Relaxed point defects in LiTaO3 (R3c)

Each is one defect in a periodic cell, named by the atoms that it adds and removes. Nearby atoms may have rearranged, and its site needn't be the most stable one. Unless it was free, the lattice is the bulk crystal's, which may come from another functional.

Ni in place of one Ta atom (Li16NiO48Ta15, charge -3, atomic moments summing to 2 μB), loosely relaxed in r2SCAN:
80
Lattice="-5.1368 -8.8972 0 -10.2736 0 0 -5.1368 -2.9657 -9.2009" pbc="T T T"
Li -15.433 -11.812 -9.192
Li -12.876 -7.46 -9.194
Li -17.924 -7.429 -9.194
Li -5.137 -2.969 -8.882
Ta -18.006 -10.377 -8.467
Ta -12.831 -10.4 -8.466
Ta -15.394 -5.907 -8.465
Ta -10.273 -5.927 -8.476
O -14.509 -10.58 -7.527
O -9.322 -10.557 -7.543
O -17.317 -8.834 -7.525
O -12.2 -8.834 -7.529
O -14.41 -7.273 -7.515
O -9.293 -7.264 -7.507
O -11.923 -6.119 -7.515
O -6.795 -6.147 -7.526
O -14.765 -4.433 -7.548
O -9.607 -4.409 -7.516
O -11.826 -2.807 -7.524
O -6.734 -2.784 -7.543
Li -15.414 -8.901 -6.907
Li -10.317 -9.078 -6.801
Li -7.523 -4.399 -6.8
Li -12.971 -4.328 -6.809
Ta -12.833 -7.403 -6.185
Ta -7.724 -7.41 -6.185
Ta -10.275 -2.983 -6.183
Ni -5.136 -2.968 -6.223
O -16.058 -10.336 -5.219
O -10.921 -10.26 -5.183
O -13.84 -8.746 -5.221
O -8.678 -8.742 -5.207
O -16.335 -7.617 -5.214
O -11.202 -7.592 -5.216
O -13.503 -5.911 -5.207
O -8.377 -5.905 -5.216
O -11.245 -4.309 -5.224
O -6.202 -4.331 -5.184
O -13.694 -3.207 -5.191
O -8.641 -3.148 -5.209
Li -5.144 -5.869 -4.637
Li -7.649 -1.516 -4.649
Li -2.621 -1.522 -4.643
Li -10.274 -5.939 -4.473
Ta -10.317 -8.987 -3.939
Ta -15.41 -8.893 -3.888
Ta -12.901 -4.363 -3.941
Ta -7.605 -4.438 -3.941
O -9.637 -7.369 -2.95
O -11.943 -9.085 -2.885
O -6.779 -9.09 -2.913
O -14.751 -7.379 -2.913
O -11.84 -5.752 -2.944
O -6.708 -5.794 -2.883
O -9.338 -4.657 -2.947
O -4.227 -4.659 -2.901
O -12.176 -2.906 -2.893
O -7.057 -2.907 -2.895
O -9.294 -1.324 -2.903
O -4.136 -1.33 -2.888
Li -5.139 -2.969 -2.303
Li -12.793 -7.361 -2.244
Li -7.774 -7.394 -2.248
Li -10.26 -3.037 -2.246
Ta -10.274 -5.931 -1.659
Ta -5.146 -5.944 -1.583
Ta -7.716 -1.473 -1.587
Ta -2.559 -1.479 -1.584
O -11.285 -7.247 -0.652
O -8.626 -6.153 -0.651
O -13.494 -8.86 -0.6
O -8.366 -8.852 -0.628
O -6.126 -7.263 -0.611
O -13.756 -6.127 -0.631
O -10.902 -4.396 -0.646
O -5.782 -4.406 -0.61
O -8.698 -2.819 -0.625
O -3.566 -2.811 -0.612
O -11.203 -1.683 -0.606
O -6.062 -1.688 -0.608

Ni in place of one Ta atom (Li16NiO48Ta15, charge -1, atomic moments summing to 1.9 μB), loosely relaxed in r2SCAN:
80
Lattice="-5.1368 -8.8972 0 -10.2736 0 0 -5.1368 -2.9657 -9.2009" pbc="T T T"
Li -15.42 -11.834 -9.183
Li -17.947 -7.413 -9.169
Li -12.858 -7.43 -9.174
Li -5.134 -2.95 -8.987
Ta -18.013 -10.371 -8.467
Ta -12.815 -10.399 -8.46
Ta -15.403 -5.886 -8.452
Ta -10.272 -5.931 -8.473
O -14.495 -10.585 -7.528
O -9.345 -10.596 -7.53
O -17.328 -8.834 -7.526
O -12.203 -8.834 -7.538
O -9.291 -7.262 -7.503
O -14.415 -7.241 -7.504
O -11.922 -6.125 -7.513
O -6.796 -6.139 -7.529
O -9.616 -4.404 -7.518
O -11.842 -2.799 -7.519
O -6.687 -2.768 -7.483
O -14.828 -4.382 -7.423
Li -15.414 -8.894 -6.879
Li -10.302 -9.023 -6.834
Li -12.917 -4.383 -6.828
Li -7.606 -4.411 -6.836
Ta -12.845 -7.416 -6.189
Ta -7.711 -7.414 -6.185
Ta -10.279 -2.961 -6.196
Ni -5.12 -2.988 -6.2
O -10.847 -10.393 -5.232
O -16.058 -10.332 -5.221
O -13.842 -8.754 -5.228
O -8.679 -8.741 -5.205
O -11.198 -7.666 -5.232
O -16.329 -7.619 -5.221
O -13.482 -5.906 -5.208
O -8.349 -5.886 -5.224
O -11.292 -4.283 -5.235
O -6.16 -4.264 -5.205
O -13.792 -3.171 -5.225
O -8.642 -3.164 -5.212
Li -7.648 -1.524 -4.654
Li -5.136 -5.895 -4.643
Li -2.595 -1.5 -4.615
Li -10.282 -5.95 -4.525
Ta -10.268 -8.962 -3.922
Ta -15.405 -8.897 -3.879
Ta -12.866 -4.411 -3.912
Ta -7.668 -4.435 -3.907
O -11.933 -9.137 -2.953
O -6.781 -9.097 -2.914
O -14.75 -7.371 -2.919
O -9.662 -7.395 -2.939
O -6.704 -5.782 -2.92
O -11.853 -5.744 -2.937
O -9.35 -4.671 -2.939
O -4.24 -4.641 -2.946
O -12.189 -2.91 -2.919
O -7.071 -2.928 -2.885
O -9.293 -1.329 -2.898
O -4.128 -1.331 -2.89
Li -12.809 -7.404 -2.281
Li -7.743 -7.411 -2.274
Li -10.268 -2.998 -2.258
Li -5.143 -2.963 -2.272
Ta -10.272 -5.925 -1.595
Ta -5.144 -5.937 -1.585
Ta -7.71 -1.466 -1.581
Ta -2.556 -1.483 -1.575
O -8.342 -8.858 -0.607
O -13.49 -8.841 -0.621
O -6.132 -7.255 -0.617
O -11.289 -7.249 -0.648
O -8.629 -6.154 -0.637
O -13.768 -6.119 -0.622
O -10.893 -4.391 -0.614
O -5.78 -4.399 -0.624
O -8.703 -2.779 -0.575
O -3.562 -2.81 -0.614
O -11.189 -1.675 -0.594
O -6.06 -1.683 -0.614

Ni in place of one Ta atom (Li16NiO48Ta15, charge +1), loosely relaxed in r2SCAN:
80
Lattice="-5.1368 -8.8972 0 -10.2736 0 0 -5.1368 -2.9657 -9.2009" pbc="T T T"
Li -10.259 -11.852 -9.175
Li -15.427 -11.841 -9.178
Li -12.807 -7.388 -9.153
Li -7.709 -7.44 -9.138
Ta -18.027 -10.395 -8.488
Ta -15.407 -5.915 -8.481
Ta -10.248 -5.927 -8.487
Ta -12.821 -10.406 -8.449
O -9.439 -10.684 -7.573
O -14.504 -10.59 -7.525
O -17.373 -8.876 -7.508
O -12.168 -8.9 -7.454
O -9.269 -7.264 -7.522
O -14.392 -7.249 -7.507
O -11.903 -6.184 -7.524
O -6.779 -6.169 -7.537
O -14.761 -4.396 -7.51
O -9.658 -4.408 -7.49
O -6.711 -2.871 -7.536
O -11.878 -2.816 -7.538
Li -12.813 -4.511 -6.977
Li -15.43 -8.898 -6.868
Li -10.214 -8.925 -6.937
Li -7.675 -4.469 -6.853
Ni -5.229 -3.069 -6.464
Ta -12.845 -7.425 -6.186
Ta -7.699 -7.417 -6.195
Ta -10.311 -2.923 -6.197
O -6.194 -4.299 -5.366
O -16.067 -10.29 -5.238
O -13.846 -8.732 -5.213
O -8.712 -8.733 -5.206
O -11.191 -7.713 -5.202
O -16.333 -7.606 -5.217
O -8.373 -5.889 -5.247
O -13.47 -5.833 -5.239
O -11.445 -4.19 -5.247
O -8.707 -3.166 -5.19
O -4.024 -2.702 -5.114
O -5.262 -1.924 -5.024
Li -5.139 -5.855 -4.664
Li -10.239 -5.864 -4.603
Li -7.649 -10.287 -4.53
Li -7.906 -1.507 -4.421
Ta -7.642 -4.44 -3.968
Ta -15.408 -8.856 -3.869
Ta -10.181 -8.811 -3.818
Ta -12.806 -4.552 -3.799
O -11.885 -9.186 -3.013
O -6.679 -5.771 -2.967
O -12.246 -2.921 -2.966
O -6.778 -9.11 -2.917
O -14.736 -7.361 -2.905
O -11.835 -5.824 -2.898
O -9.341 -4.702 -2.947
O -4.228 -4.646 -2.937
O -7.08 -2.928 -2.937
O -9.265 -1.315 -2.937
O -9.574 -7.359 -2.85
O -4.119 -1.269 -2.834
Li -10.256 -2.968 -2.334
Li -5.137 -2.956 -2.312
Li -12.824 -7.492 -2.213
Li -7.632 -7.404 -2.238
Ta -5.157 -5.918 -1.59
Ta -7.689 -1.507 -1.592
Ta -2.56 -1.49 -1.559
Ta -10.207 -5.88 -1.514
O -13.454 -8.834 -0.685
O -8.331 -8.86 -0.58
O -11.277 -7.221 -0.621
O -6.176 -7.241 -0.641
O -13.803 -6.138 -0.588
O -8.604 -6.105 -0.55
O -10.927 -4.382 -0.62
O -5.785 -4.389 -0.636
O -8.688 -2.803 -0.596
O -3.545 -2.822 -0.599
O -11.163 -1.7 -0.636
O -6.049 -1.691 -0.622

Ni in place of one Ta atom (Li16NiO48Ta15, charge +3), loosely relaxed in r2SCAN:
80
Lattice="-5.1368 -8.8972 0 -10.2736 0 0 -5.1368 -2.9657 -9.2009" pbc="T T T"
Li -7.738 -7.441 -9.157
Li -10.265 -2.965 -9.163
Li -12.799 -7.377 -9.143
Ta -18.05 -10.405 -8.482
Ta -12.826 -10.387 -8.462
Ta -15.399 -5.941 -8.504
Ta -10.254 -5.922 -8.499
O -9.469 -10.689 -7.578
O -6.705 -2.914 -7.583
O -14.497 -10.599 -7.522
O -17.389 -8.867 -7.508
O -14.381 -7.246 -7.508
O -9.256 -7.241 -7.51
O -11.899 -6.209 -7.524
O -6.758 -6.146 -7.502
O -14.731 -4.401 -7.525
O -9.681 -4.396 -7.494
O -11.905 -2.798 -7.489
O -12.158 -8.923 -7.427
Li -10.224 -8.894 -6.959
Li -12.789 -4.532 -6.959
Li -15.415 -8.899 -6.858
Li -7.737 -4.471 -6.877
Ni -5.255 -3.128 -6.535
Ta -12.846 -7.422 -6.177
Ta -7.694 -7.427 -6.191
Ta -10.305 -2.911 -6.191
O -6.145 -4.327 -5.427
O -16.061 -10.299 -5.22
O -13.858 -8.73 -5.218
O -8.743 -8.737 -5.204
O -11.194 -7.701 -5.179
O -16.341 -7.621 -5.209
O -8.339 -5.865 -5.246
O -13.456 -5.819 -5.241
O -11.414 -4.211 -5.229
O -8.677 -3.172 -5.206
O -4.103 -2.67 -5.146
O -5.274 -1.965 -5.051
Li -15.397 -5.878 -4.674
Li -10.249 -5.88 -4.665
Li -7.623 -10.264 -4.46
Li -7.895 -1.491 -4.449
Ta -15.399 -8.86 -3.859
Ta -7.74 -4.438 -3.901
Ta -10.178 -8.765 -3.78
Ta -12.757 -4.582 -3.784
O -11.879 -9.17 -2.999
O -6.682 -5.746 -2.976
O -4.225 -4.631 -2.977
O -12.255 -2.922 -2.972
O -7.042 -2.914 -2.968
O -6.77 -9.115 -2.91
O -14.739 -7.349 -2.909
O -11.818 -5.848 -2.863
O -9.351 -4.662 -2.914
O -9.25 -1.316 -2.934
O -9.548 -7.321 -2.832
O -4.116 -1.261 -2.849
Li -10.287 -2.924 -2.328
Li -5.12 -2.949 -2.297
Li -12.846 -7.497 -2.23
Li -7.607 -7.412 -2.246
Ta -5.16 -5.912 -1.61
Ta -7.68 -1.503 -1.598
Ta -2.562 -1.487 -1.553
Ta -10.236 -5.919 -1.471
O -13.444 -8.838 -0.676
O -6.181 -7.224 -0.655
O -8.326 -8.858 -0.579
O -11.271 -7.241 -0.577
O -13.805 -6.144 -0.592
O -10.944 -4.393 -0.596
O -5.775 -4.385 -0.637
O -8.684 -2.803 -0.604
O -3.549 -2.821 -0.601
O -11.162 -1.716 -0.642
O -6.047 -1.691 -0.619
O -8.61 -6.097 -0.524
Li -15.416 -8.889 -0.048

Ni in place of one Ta atom (Li16NiO48Ta15, charge -2, atomic moments summing to 1 μB), loosely relaxed in r2SCAN:
80
Lattice="-5.1368 -8.8972 0 -10.2736 0 0 -5.1368 -2.9657 -9.2009" pbc="T T T"
Li -15.423 -11.823 -9.188
Li -17.936 -7.422 -9.184
Li -12.866 -7.44 -9.188
Li -5.112 -2.947 -8.93
Ta -17.991 -10.363 -8.478
Ta -12.806 -10.397 -8.456
Ta -15.401 -5.888 -8.457
Ta -10.271 -5.927 -8.476
O -9.31 -10.553 -7.555
O -14.478 -10.591 -7.514
O -17.308 -8.825 -7.531
O -12.197 -8.833 -7.53
O -9.285 -7.262 -7.512
O -14.411 -7.247 -7.509
O -11.92 -6.123 -7.513
O -6.795 -6.136 -7.525
O -14.823 -4.379 -7.472
O -9.608 -4.408 -7.513
O -11.82 -2.797 -7.532
O -6.651 -2.745 -7.443
Li -15.407 -8.898 -6.897
Li -10.296 -9.053 -6.823
Li -7.546 -4.399 -6.79
Li -12.956 -4.326 -6.823
Ta -12.841 -7.406 -6.187
Ta -7.718 -7.408 -6.185
Ta -10.278 -2.975 -6.187
Ni -5.137 -2.965 -6.244
O -10.854 -10.352 -5.218
O -16.063 -10.332 -5.225
O -13.841 -8.752 -5.228
O -8.679 -8.745 -5.213
O -16.335 -7.617 -5.215
O -11.202 -7.631 -5.223
O -13.502 -5.913 -5.203
O -8.384 -5.912 -5.211
O -11.301 -4.284 -5.238
O -6.205 -4.332 -5.187
O -13.822 -3.207 -5.231
O -8.657 -3.164 -5.197
Li -7.639 -1.534 -4.67
Li -2.628 -1.524 -4.674
Li -5.151 -5.883 -4.638
Li -10.291 -5.934 -4.497
Ta -10.291 -8.98 -3.938
Ta -15.412 -8.896 -3.885
Ta -12.913 -4.387 -3.934
Ta -7.607 -4.45 -3.936
O -11.942 -9.119 -2.937
O -6.781 -9.09 -2.908
O -14.753 -7.378 -2.917
O -9.658 -7.391 -2.942
O -6.715 -5.803 -2.877
O -11.862 -5.726 -2.938
O -9.348 -4.675 -2.938
O -4.238 -4.658 -2.906
O -12.2 -2.899 -2.934
O -7.07 -2.925 -2.884
O -9.298 -1.328 -2.899
O -4.137 -1.319 -2.876
Li -12.8 -7.379 -2.264
Li -7.761 -7.407 -2.253
Li -10.264 -3.025 -2.265
Li -5.146 -2.968 -2.286
Ta -10.264 -5.916 -1.636
Ta -5.146 -5.944 -1.581
Ta -7.712 -1.471 -1.591
Ta -2.555 -1.484 -1.586
O -11.278 -7.247 -0.665
O -8.33 -8.868 -0.585
O -13.481 -8.85 -0.617
O -6.122 -7.27 -0.599
O -8.629 -6.167 -0.619
O -13.753 -6.122 -0.638
O -10.893 -4.39 -0.621
O -5.781 -4.409 -0.609
O -8.701 -2.788 -0.586
O -3.561 -2.813 -0.617
O -11.192 -1.683 -0.607
O -6.058 -1.688 -0.615

Ni in place of one Ta atom (Li16NiO48Ta15, atomic moments summing to 0.8 μB), loosely relaxed in r2SCAN:
80
Lattice="-5.1368 -8.8972 0 -10.2736 0 0 -5.1368 -2.9657 -9.2009" pbc="T T T"
Li -17.951 -7.425 -9.166
Li -12.844 -7.406 -9.17
Li -10.282 -2.963 -9.18
Li -5.124 -2.972 -9.048
Ta -18.023 -10.383 -8.467
Ta -12.812 -10.4 -8.46
Ta -15.411 -5.89 -8.462
Ta -10.262 -5.936 -8.479
O -14.491 -10.602 -7.524
O -9.387 -10.645 -7.486
O -17.348 -8.858 -7.515
O -12.209 -8.854 -7.517
O -9.289 -7.265 -7.505
O -14.415 -7.239 -7.508
O -11.923 -6.157 -7.532
O -6.797 -6.157 -7.546
O -14.82 -4.367 -7.451
O -9.64 -4.409 -7.5
O -11.877 -2.81 -7.506
O -6.661 -2.795 -7.453
Li -15.42 -8.889 -6.872
Li -12.883 -4.471 -6.923
Li -10.301 -9 -6.829
Li -7.623 -4.443 -6.829
Ni -5.192 -2.94 -6.298
Ta -12.851 -7.412 -6.191
Ta -7.706 -7.416 -6.186
Ta -10.288 -2.942 -6.198
O -10.912 -10.359 -5.275
O -6.158 -4.204 -5.264
O -16.064 -10.314 -5.232
O -13.85 -8.738 -5.226
O -8.697 -8.73 -5.206
O -16.332 -7.61 -5.218
O -11.214 -7.637 -5.216
O -13.493 -5.857 -5.239
O -8.328 -5.87 -5.245
O -11.388 -4.241 -5.248
O -8.692 -3.163 -5.182
O -3.707 -3.055 -5.218
Li -5.145 -5.856 -4.671
Li -7.705 -10.337 -4.594
Li -7.676 -1.51 -4.648
Li -10.24 -5.948 -4.549
Ta -10.289 -8.964 -3.93
Ta -15.403 -8.885 -3.875
Ta -7.648 -4.42 -3.932
Ta -12.822 -4.529 -3.837
O -12.217 -2.934 -2.954
O -11.938 -9.135 -2.944
O -6.785 -9.108 -2.919
O -14.745 -7.368 -2.913
O -9.661 -7.417 -2.918
O -11.859 -5.803 -2.903
O -6.687 -5.774 -2.945
O -9.334 -4.704 -2.944
O -4.224 -4.642 -2.932
O -7.076 -2.926 -2.889
O -9.293 -1.324 -2.902
O -4.134 -1.35 -2.916
Li -7.723 -7.421 -2.316
Li -10.257 -3.004 -2.281
Li -5.15 -2.969 -2.26
Li -12.827 -7.454 -2.238
Ta -10.233 -5.953 -1.571
Ta -5.159 -5.938 -1.593
Ta -7.707 -1.476 -1.584
Ta -2.569 -1.488 -1.587
O -8.329 -8.879 -0.584
O -13.491 -8.842 -0.621
O -11.286 -7.25 -0.603
O -6.14 -7.261 -0.613
O -8.605 -6.163 -0.601
O -13.793 -6.141 -0.593
O -10.885 -4.411 -0.625
O -5.784 -4.405 -0.629
O -8.708 -2.786 -0.582
O -3.568 -2.818 -0.62
O -11.198 -1.704 -0.622
O -6.065 -1.69 -0.61

Ni in place of one Ta atom (Li16NiO48Ta15, charge +2, atomic moments summing to 0.8 μB), loosely relaxed in r2SCAN:
80
Lattice="-5.1368 -8.8972 0 -10.2736 0 0 -5.1368 -2.9657 -9.2009" pbc="T T T"
Li -10.276 -2.968 -9.155
Li -12.803 -7.38 -9.143
Li -7.733 -7.426 -9.13
Ta -18.039 -10.402 -8.475
Ta -12.819 -10.395 -8.452
Ta -15.404 -5.926 -8.489
Ta -10.254 -5.919 -8.483
O -9.471 -10.663 -7.595
O -14.701 -4.39 -7.569
O -6.696 -2.895 -7.569
O -14.498 -10.595 -7.516
O -17.383 -8.867 -7.5
O -14.393 -7.246 -7.504
O -9.257 -7.243 -7.508
O -11.903 -6.203 -7.522
O -6.757 -6.129 -7.494
O -9.676 -4.397 -7.486
O -11.896 -2.801 -7.5
O -12.166 -8.912 -7.436
Li -10.229 -8.88 -6.974
Li -12.779 -4.528 -6.964
Li -15.421 -8.895 -6.852
Li -7.727 -4.446 -6.872
Ni -5.18 -3.083 -6.569
Ta -12.849 -7.423 -6.176
Ta -7.691 -7.415 -6.193
Ta -10.304 -2.91 -6.189
O -6.102 -4.256 -5.403
O -16.063 -10.29 -5.225
O -13.855 -8.729 -5.208
O -8.739 -8.726 -5.205
O -11.195 -7.707 -5.187
O -16.338 -7.601 -5.206
O -8.33 -5.85 -5.242
O -13.462 -5.828 -5.238
O -11.426 -4.2 -5.229
O -8.686 -3.17 -5.19
O -3.988 -2.719 -5.167
O -5.208 -2.073 -5.013
Li -10.249 -5.874 -4.646
Li -5.12 -5.868 -4.637
Li -7.623 -10.254 -4.473
Li -7.907 -1.489 -4.431
Ta -15.407 -8.849 -3.861
Ta -7.785 -4.445 -3.871
Ta -10.181 -8.78 -3.791
Ta -12.794 -4.561 -3.786
O -11.88 -9.183 -3.007
O -6.7 -5.737 -2.964
O -4.238 -4.635 -2.958
O -12.253 -2.918 -2.961
O -6.78 -9.106 -2.914
O -14.749 -7.346 -2.904
O -11.837 -5.831 -2.867
O -9.392 -4.666 -2.913
O -7.077 -2.932 -2.947
O -9.262 -1.308 -2.93
O -9.564 -7.327 -2.84
O -4.118 -1.265 -2.847
Li -5.138 -2.951 -2.294
Li -10.299 -2.916 -2.315
Li -12.849 -7.494 -2.224
Li -7.617 -7.403 -2.239
Ta -5.149 -5.901 -1.592
Ta -7.688 -1.499 -1.589
Ta -2.568 -1.482 -1.55
Ta -10.256 -5.922 -1.466
O -13.449 -8.83 -0.681
O -6.184 -7.216 -0.653
O -8.334 -8.852 -0.58
O -11.278 -7.254 -0.582
O -13.798 -6.134 -0.585
O -10.947 -4.393 -0.594
O -5.781 -4.379 -0.633
O -8.689 -2.81 -0.609
O -3.555 -2.814 -0.597
O -11.17 -1.71 -0.641
O -6.056 -1.687 -0.614
O -8.624 -6.099 -0.533
Li -15.41 -8.883 -0.038
